Relaxed structures: Fm-3m SrF2(111) on R3m Sb2TeSe2(0001)

7 cells of SrF2(111) on 7 of Sb2TeSe2(0001), with [3-2-1] along [41-50]; the film is strained by +0.8% and +0.8% in the plane and −0.6% along its normal. The learned potential PET-MAD placed the film on the substrate, for up to three pairs of terminations. DFT then relaxed up to 6 Å on each side of the interface, with the rest of the substrate held and the rest of the film rigid, and the same atoms of each slab alone.

The interface (84 F, 42 Sb, 42 Se, 42 Sr and 21 Te atoms), relaxed in r2SCAN+rVV10:
231
Lattice="-2.0567 10.6871 0 -8.227 -7.1247 0 0 0 61.44" pbc="T T F"
Se -8.222 -4.75 6.779
Se -6.165 -1.188 6.779
Se -2.052 -1.188 6.779
Se -8.222 2.375 6.779
Se -4.108 2.375 6.779
Se -6.165 5.937 6.779
Se -2.052 5.937 6.779
Sb -6.168 -3.563 8.274
Sb -8.225 0 8.274
Sb -4.111 0 8.274
Sb -10.281 3.562 8.274
Sb -6.168 3.562 8.274
Sb -2.054 3.562 8.274
Sb -4.111 7.124 8.274
Se -8.221 -2.372 10.105
Se -4.108 -2.373 10.105
Se -6.165 1.19 10.105
Se -2.051 1.19 10.105
Se -8.221 4.752 10.105
Se -4.108 4.752 10.105
Se -2.051 8.315 10.105
Sb -8.227 -4.75 11.954
Sb -6.17 -1.188 11.954
Sb -2.057 -1.188 11.954
Sb -8.227 2.375 11.954
Sb -4.114 2.375 11.954
Sb -6.17 5.937 11.954
Sb -2.057 5.937 11.954
Te -6.17 -3.562 13.723
Te -8.227 0 13.723
Te -4.114 0 13.723
Te 0 0 13.723
Te -6.17 3.562 13.723
Te -2.057 3.562 13.723
Te -4.114 7.125 13.723
Se -8.227 -2.375 16.712
Se -4.114 -2.375 16.712
Se -6.17 1.187 16.712
Se -2.057 1.188 16.712
Se -8.227 4.75 16.712
Se -4.114 4.75 16.712
Se -2.057 8.312 16.712
Sb -8.227 -4.75 18.218
Sb -6.17 -1.188 18.218
Sb -2.057 -1.188 18.218
Sb -8.227 2.375 18.218
Sb -4.114 2.375 18.218
Sb -6.17 5.937 18.218
Sb -2.057 5.937 18.218
Se -6.17 -3.562 20.025
Se -8.227 0 20.025
Se -4.114 0 20.025
Se 0 0 20.025
Se -6.17 3.562 20.025
Se -2.057 3.562 20.025
Se -4.114 7.125 20.025
Sb -8.227 -2.375 21.873
Sb -4.114 -2.375 21.873
Sb -6.17 1.187 21.873
Sb -2.057 1.188 21.873
Sb -8.227 4.75 21.873
Sb -4.114 4.75 21.873
Sb -2.057 8.312 21.873
Te -8.227 -4.75 23.642
Te -6.17 -1.188 23.642
Te -2.057 -1.188 23.642
Te -8.227 2.375 23.642
Te -4.114 2.375 23.642
Te -6.17 5.937 23.642
Te -2.057 5.937 23.642
Se -6.17 -3.562 26.631
Se -8.227 0 26.631
Se -4.114 0 26.631
Se 0 0 26.631
Se -6.17 3.562 26.631
Se -2.057 3.562 26.631
Se -4.114 7.125 26.631
Sb -8.227 -2.375 28.137
Sb -4.114 -2.375 28.137
Sb -6.17 1.187 28.137
Sb -2.057 1.188 28.137
Sb -8.227 4.75 28.137
Sb -4.114 4.75 28.137
Sb -2.057 8.312 28.137
Se -8.227 2.374 29.941
Se -8.232 -4.753 29.98
Se -6.161 -1.186 29.978
Se -2.059 -1.194 29.98
Se -4.114 2.383 29.978
Se -6.174 5.944 29.98
Se -2.049 5.934 29.978
Sb -8.222 -7.111 31.831
Sb -6.159 -3.568 31.783
Sb -8.238 0.001 31.831
Sb -4.126 -0.003 31.783
Sb -6.161 3.556 31.83
Sb -2.057 3.564 31.81
Sb -4.112 7.139 31.782
Te -4.108 -2.375 33.55
Te -8.221 -2.365 33.573
Te -6.16 1.185 33.593
Te -2.048 1.176 33.574
Te -4.123 4.746 33.574
Te -8.225 4.756 33.591
Te -2.058 8.306 33.591
F -7.952 -3.941 36.521
F -7.382 0.14 36.522
F -3.57 1.675 36.521
F -6.771 4.213 36.523
F -2.953 5.761 36.522
F -2.379 9.83 36.523
F -4.14 -2.398 36.608
Sr -5.612 -4.274 37.324
Sr -8.841 -1.72 37.309
Sr -5.028 -0.185 37.323
Sr -1.202 1.337 37.309
Sr -8.253 2.352 37.306
Sr -4.431 3.878 37.309
Sr -3.836 7.953 37.324
F -6.501 -2.06 38.135
F -2.667 -0.521 38.136
F -5.909 2.013 38.135
F -2.083 3.54 38.128
F -9.131 4.552 38.135
F -5.307 6.076 38.136
F -1.491 7.617 38.135
F -5.609 -4.266 39.777
F -8.843 -1.719 39.774
F -5.023 -0.191 39.777
F -1.2 1.337 39.775
F -8.253 2.352 39.771
F -4.432 3.876 39.774
F -3.844 7.952 39.777
Sr -7.079 -6.131 40.605
Sr -6.492 -2.059 40.604
Sr -2.67 -0.53 40.604
Sr -5.903 2.015 40.605
Sr -2.083 3.54 40.603
Sr -5.313 6.083 40.604
Sr -1.493 7.611 40.605
F -7.959 -3.924 41.416
F -4.139 -2.398 41.416
F -7.371 0.147 41.416
F -3.552 1.674 41.416
F -6.784 4.218 41.416
F -2.964 5.745 41.416
F -2.377 9.816 41.416
F -7.076 -6.128 43.091
F -6.489 -2.057 43.091
F -2.669 -0.53 43.091
F -5.901 2.015 43.091
F -2.081 3.541 43.091
F -5.313 6.086 43.091
F -1.494 7.613 43.091
Sr -7.958 -3.923 43.91
Sr -4.138 -2.396 43.91
Sr -7.37 0.148 43.91
Sr -3.551 1.675 43.91
Sr -6.783 4.22 43.91
Sr -2.963 5.746 43.91
Sr -2.375 9.818 43.91
F -5.609 -4.264 44.73
F -8.841 -1.719 44.73
F -5.021 -0.192 44.73
F -1.201 1.334 44.73
F -8.253 2.352 44.73
F -4.433 3.879 44.73
F -3.846 7.95 44.73
F -7.958 -3.923 46.405
F -4.138 -2.396 46.405
F -7.37 0.149 46.405
F -3.55 1.675 46.405
F -6.782 4.22 46.405
F -2.963 5.747 46.405
F -2.375 9.818 46.405
Sr -5.607 -4.262 47.224
Sr -8.839 -1.718 47.224
Sr -5.02 -0.191 47.224
Sr -1.2 1.336 47.224
Sr -8.252 2.354 47.224
Sr -4.432 3.88 47.224
Sr -3.845 7.952 47.224
F -7.078 -6.13 48.043
F -6.49 -2.058 48.043
F -2.67 -0.532 48.043
F -5.902 2.013 48.043
F -2.083 3.54 48.043
F -5.315 6.084 48.043
F -1.495 7.611 48.043
F -5.607 -4.262 49.719
F -8.839 -1.717 49.719
F -5.019 -0.191 49.719
F -1.2 1.336 49.719
F -8.252 2.354 49.719
F -4.432 3.881 49.719
F -3.844 7.952 49.719
Sr -7.079 -6.128 50.541
Sr -6.492 -2.057 50.541
Sr -2.672 -0.53 50.541
Sr -5.904 2.014 50.541
Sr -2.084 3.541 50.541
Sr -5.316 6.086 50.541
Sr -1.497 7.613 50.541
F -7.958 -3.923 51.368
F -4.139 -2.396 51.368
F -7.371 0.148 51.368
F -3.551 1.675 51.368
F -6.783 4.219 51.368
F -2.963 5.746 51.368
F -2.376 9.817 51.368
F -6.486 -2.059 53.011
F -2.667 -0.532 53.011
F -5.899 2.012 53.011
F -2.079 3.539 53.011
F -9.131 4.557 53.011
F -5.311 6.084 53.011
F -1.491 7.61 53.011
Sr -7.958 -3.926 53.835
Sr -4.138 -2.4 53.835
Sr -7.37 0.145 53.835
Sr -3.55 1.672 53.835
Sr -6.782 4.216 53.835
Sr -2.963 5.743 53.835
Sr -2.375 9.814 53.835
F -5.606 -4.265 54.635
F -8.838 -1.72 54.635
F -5.018 -0.193 54.635
F -1.198 1.333 54.635
F -8.25 2.351 54.635
F -4.431 3.878 54.635
F -3.843 7.949 54.635

The strained slab of Fm-3m SrF2(111) alone (84 F and 42 Sr atoms), relaxed in r2SCAN+rVV10:
126
Lattice="-2.0567 10.6871 0 -8.227 -7.1247 0 0 0 32" pbc="T T F"
F -7.956 -3.924 6.934
F -4.138 -2.397 6.932
F -7.369 0.146 6.933
F -3.55 1.673 6.934
F -6.779 4.216 6.933
F -2.962 5.746 6.934
F -2.371 9.816 6.933
Sr -5.605 -4.263 7.734
Sr -8.841 -1.72 7.733
Sr -5.022 -0.192 7.731
Sr -1.199 1.335 7.733
Sr -8.251 2.352 7.733
Sr -4.434 3.879 7.732
Sr -3.845 7.951 7.732
F -6.489 -2.059 8.558
F -2.671 -0.534 8.558
F -5.902 2.01 8.56
F -2.083 3.537 8.558
F -9.132 4.556 8.558
F -5.319 6.085 8.558
F -1.495 7.611 8.557
F -5.609 -4.263 10.201
F -8.841 -1.72 10.199
F -5.021 -0.193 10.198
F -1.201 1.334 10.201
F -8.253 2.352 10.2
F -4.434 3.879 10.198
F -3.847 7.949 10.2
Sr -7.08 -6.13 11.029
Sr -6.492 -2.058 11.027
Sr -2.673 -0.532 11.027
Sr -5.905 2.012 11.028
Sr -2.086 3.539 11.028
Sr -5.318 6.084 11.028
Sr -1.498 7.611 11.027
F -7.962 -3.925 11.849
F -4.142 -2.398 11.849
F -7.374 0.147 11.849
F -3.554 1.673 11.849
F -6.786 4.218 11.849
F -2.967 5.744 11.849
F -2.379 9.816 11.849
F -7.079 -6.128 13.525
F -6.491 -2.057 13.525
F -2.671 -0.53 13.525
F -5.903 2.014 13.525
F -2.084 3.541 13.525
F -5.316 6.086 13.525
F -1.496 7.612 13.525
Sr -7.96 -3.924 14.344
Sr -4.141 -2.397 14.344
Sr -7.373 0.148 14.344
Sr -3.553 1.675 14.344
Sr -6.785 4.219 14.344
Sr -2.966 5.746 14.344
Sr -2.378 9.817 14.344
F -5.611 -4.264 15.163
F -8.843 -1.72 15.163
F -5.023 -0.193 15.163
F -1.204 1.334 15.163
F -8.255 2.352 15.163
F -4.436 3.878 15.163
F -3.848 7.95 15.163
F -7.96 -3.923 16.839
F -4.141 -2.396 16.839
F -7.372 0.148 16.839
F -3.553 1.675 16.839
F -6.785 4.22 16.839
F -2.965 5.746 16.839
F -2.378 9.818 16.839
Sr -5.61 -4.263 17.658
Sr -8.842 -1.718 17.658
Sr -5.022 -0.192 17.658
Sr -1.203 1.335 17.658
Sr -8.254 2.353 17.658
Sr -4.435 3.88 17.658
Sr -3.847 7.951 17.658
F -7.08 -6.13 18.477
F -6.492 -2.059 18.477
F -2.673 -0.532 18.477
F -5.905 2.012 18.477
F -2.085 3.539 18.477
F -5.317 6.084 18.477
F -1.498 7.611 18.477
F -5.61 -4.262 20.152
F -8.842 -1.718 20.152
F -5.022 -0.191 20.152
F -1.202 1.336 20.152
F -8.254 2.354 20.152
F -4.434 3.88 20.152
F -3.847 7.952 20.152
Sr -7.082 -6.128 20.974
Sr -6.494 -2.057 20.974
Sr -2.674 -0.53 20.974
Sr -5.906 2.014 20.974
Sr -2.087 3.541 20.974
Sr -5.319 6.085 20.974
Sr -1.499 7.612 20.974
F -7.961 -3.924 21.801
F -4.141 -2.397 21.801
F -7.373 0.148 21.801
F -3.554 1.674 21.801
F -6.785 4.219 21.801
F -2.966 5.746 21.801
F -2.378 9.817 21.801
F -6.489 -2.059 23.445
F -2.669 -0.533 23.445
F -5.901 2.012 23.445
F -2.081 3.539 23.445
F -9.133 4.556 23.445
F -5.313 6.083 23.445
F -1.494 7.61 23.445
Sr -7.96 -3.927 24.269
Sr -4.14 -2.4 24.269
Sr -7.372 0.145 24.269
Sr -3.553 1.671 24.269
Sr -6.785 4.216 24.269
Sr -2.965 5.743 24.269
Sr -2.377 9.814 24.269
F -5.608 -4.265 25.068
F -8.84 -1.72 25.068
F -5.021 -0.194 25.068
F -1.201 1.333 25.068
F -8.252 2.351 25.068
F -4.433 3.878 25.068
F -3.845 7.949 25.068
